Relaxed structures: Pnma ThS2(011) on F-43m GaAs(110)

1 cell of ThS2(011) on 3 of GaAs(110), with [100] along [1-1-2]; the film is strained by +1.6% and −4.8% in the plane and +1.8% along its normal. The learned potential PET-MAD placed the film on the substrate, for up to three pairs of terminations. DFT then relaxed up to 6 Å on each side of the interface, with the rest of the substrate held and the rest of the film rigid, and the same atoms of each slab alone.

The interface (36 As, 36 Ga, 48 S and 24 Th atoms), relaxed in r2SCAN+rVV10:
144
Lattice="3.9949 5.6497 0 -7.9899 5.6497 0 0 0 60.48" pbc="T T F"
As -0.008 1.229 7.102
As -4.003 6.878 7.102
As -0.008 6.878 7.102
Ga -2.005 2.421 7.771
Ga -6 8.071 7.771
Ga -2.005 8.071 7.771
Ga -0.001 0.015 9.255
Ga -3.996 5.665 9.255
Ga -0.001 5.665 9.255
As -5.995 4.246 9.355
As -2 4.246 9.355
As 1.995 4.246 9.355
As -0.001 1.387 11.321
As -3.996 7.037 11.321
As -0.001 7.037 11.321
Ga -1.998 2.811 11.353
Ga -5.993 8.46 11.353
Ga -1.998 8.46 11.353
Ga 0 0 13.334
As -5.992 4.237 13.334
As -1.998 4.237 13.334
As 1.998 4.237 13.334
Ga -3.995 5.65 13.334
Ga 0 5.65 13.334
As 0 1.412 15.332
Ga -1.998 2.825 15.332
Ga 1.998 2.825 15.332
As -3.995 7.062 15.332
As 0 7.062 15.332
Ga -1.998 8.475 15.332
Ga 0 0 17.329
As -5.992 4.237 17.329
As -1.998 4.237 17.329
As 1.998 4.237 17.329
Ga -3.995 5.65 17.329
Ga 0 5.65 17.329
As 0 1.412 19.327
Ga -1.998 2.825 19.327
Ga 1.998 2.825 19.327
As -3.995 7.062 19.327
As 0 7.062 19.327
Ga -1.998 8.475 19.327
Ga 0 0 21.324
As -5.992 4.237 21.324
As -1.998 4.237 21.324
As 1.998 4.237 21.324
Ga -3.995 5.65 21.324
Ga 0 5.65 21.324
As 0 1.412 23.322
Ga -1.998 2.825 23.322
Ga 1.998 2.825 23.322
As -3.995 7.062 23.322
As 0 7.062 23.322
Ga -1.998 8.475 23.322
As -5.967 4.236 25.348
As -1.995 4.245 25.295
As 1.972 4.212 25.331
Ga -3.985 5.686 25.334
Ga -0.007 5.661 25.323
Ga -3.993 11.236 25.258
Ga -1.908 2.728 27.191
As 0.013 1.273 27.255
Ga 1.911 2.803 27.347
As -0.012 7.146 27.297
As -3.986 7.155 27.32
Ga -1.988 8.586 27.446
Ga -3.922 5.432 29.014
Ga -4.133 11.017 29.141
As -1.896 4.095 29.157
Ga 0.061 5.609 29.155
As 1.844 4.027 29.439
As -1.971 9.851 29.625
S -0.414 1.066 31.047
S -3.101 6.056 31.188
S 0.231 6.864 31.401
S -4.363 8.806 31.879
Th -1.985 3.428 32.041
Th -5.787 6.459 32.12
Th 2.046 5.141 32.971
Th -2.103 7.792 33.055
S 0.565 2.863 33.188
S -4.368 4.215 33.214
S -1.288 5.351 34.191
S -3.388 10.866 34.216
S -2.221 1.859 34.686
S -4.42 7.175 34.794
S 1.836 4.308 35.703
S -1.374 8.248 35.767
Th 0.512 1.865 35.877
Th -3.499 4.656 35.895
Th 0.224 6.285 36.95
Th -3.793 9.101 36.957
S -1.065 3.817 37.116
S -5.887 5.478 37.11
S -2.824 6.528 38.045
S 2.948 6.216 38.051
S -3.79 2.987 38.696
S -6.011 8.331 38.703
S 0.213 5.393 39.63
S -2.951 9.385 39.637
Th -1.072 2.925 39.794
Th -5.05 5.762 39.788
Th 2.614 4.57 40.865
Th -1.358 7.404 40.858
S 0.521 0.947 41.018
S -2.647 4.936 41.024
S 1.365 7.335 41.959
S -4.406 7.647 41.953
S 0.396 3.8 42.611
S -5.372 4.106 42.604
S -1.37 6.512 43.538
S -4.533 10.504 43.544
Th -2.654 4.043 43.702
Th -6.632 6.88 43.696
Th 1.032 5.689 44.773
Th -2.94 8.523 44.765
S -1.062 2.066 44.926
S -4.229 6.055 44.932
S 2.002 3.116 45.861
S -0.217 8.454 45.866
S -1.186 4.918 46.518
S -6.954 5.224 46.512
S -2.952 7.631 47.446
S 1.874 5.973 47.452
Th -0.224 2.349 47.604
Th -4.236 5.162 47.61
Th -0.489 6.84 48.618
Th -4.553 9.561 48.615
S -2.619 3.241 48.81
S -5.866 7.125 48.818
S 0.424 4.269 49.805
S -1.827 9.563 49.806
S -0.639 0.566 50.272
S -2.684 6.145 50.27
S 0.484 7.254 51.346
S -4.621 8.512 51.342
Th -1.909 3.816 51.552
Th -6.179 6.269 51.558
Th 1.804 4.923 52.333
Th -1.984 8.045 52.331
S 0.333 2.649 52.936
S -4.322 4.542 52.925
S -1.01 5.65 53.482
S -3.601 10.457 53.491

The strained slab of Pnma ThS2(011) alone (48 S and 24 Th atoms), relaxed in r2SCAN+rVV10:
72
Lattice="3.9949 5.6497 0 -7.9899 5.6497 0 0 0 35.84" pbc="T T F"
S -0.327 0.957 6.675
S -2.948 5.726 6.678
S 0.366 6.862 7.243
S -4.288 8.751 7.242
Th -1.961 3.351 7.81
Th -5.749 6.465 7.811
Th 2.22 5.155 8.582
Th -2.064 7.574 8.59
S 0.677 2.903 8.809
S -4.449 4.127 8.812
S -7.329 5.213 9.889
S -1.304 5.255 9.89
S -2.148 1.849 10.362
S -4.399 7.144 10.364
S 1.88 4.297 11.342
S -1.369 8.179 11.351
Th 0.55 1.867 11.529
Th -3.512 4.593 11.53
Th 0.249 6.258 12.585
Th -3.768 9.074 12.592
S -5.862 5.451 12.745
S -1.039 3.79 12.751
S 2.973 6.189 13.686
S -2.799 6.501 13.68
S -3.765 2.959 14.331
S -5.986 8.303 14.338
S 0.238 5.366 15.265
S -2.926 9.358 15.272
Th -1.047 2.897 15.429
Th -5.024 5.734 15.423
Th 2.64 4.543 16.5
Th -1.333 7.377 16.493
S 0.546 0.92 16.653
S -2.621 4.909 16.659
S 1.391 7.308 17.594
S -4.381 7.619 17.588
S 0.422 3.772 18.246
S -5.347 4.078 18.239
S -1.344 6.484 19.173
S -4.508 10.477 19.18
Th -2.629 4.016 19.337
Th -6.606 6.853 19.331
Th 1.058 5.662 20.408
Th -2.915 8.495 20.401
S -1.036 2.038 20.561
S -4.203 6.027 20.567
S 2.027 3.088 21.496
S -0.191 8.426 21.502
S -6.929 5.197 22.147
S -1.16 4.891 22.154
S 1.9 5.946 23.088
S -2.926 7.603 23.081
Th -0.198 2.322 23.239
Th -4.211 5.135 23.245
Th -0.464 6.812 24.253
Th -4.528 9.534 24.25
S -2.593 3.214 24.445
S -5.841 7.097 24.453
S 0.45 4.242 25.44
S -1.802 9.536 25.441
S -0.613 0.539 25.907
S -2.658 6.118 25.905
S 0.51 7.226 26.981
S -4.596 8.485 26.977
Th -1.883 3.789 27.187
Th -6.154 6.241 27.193
Th 1.829 4.896 27.968
Th -1.958 8.018 27.966
S 0.358 2.621 28.571
S -4.297 4.515 28.56
S -0.985 5.623 29.117
S -3.576 10.429 29.126
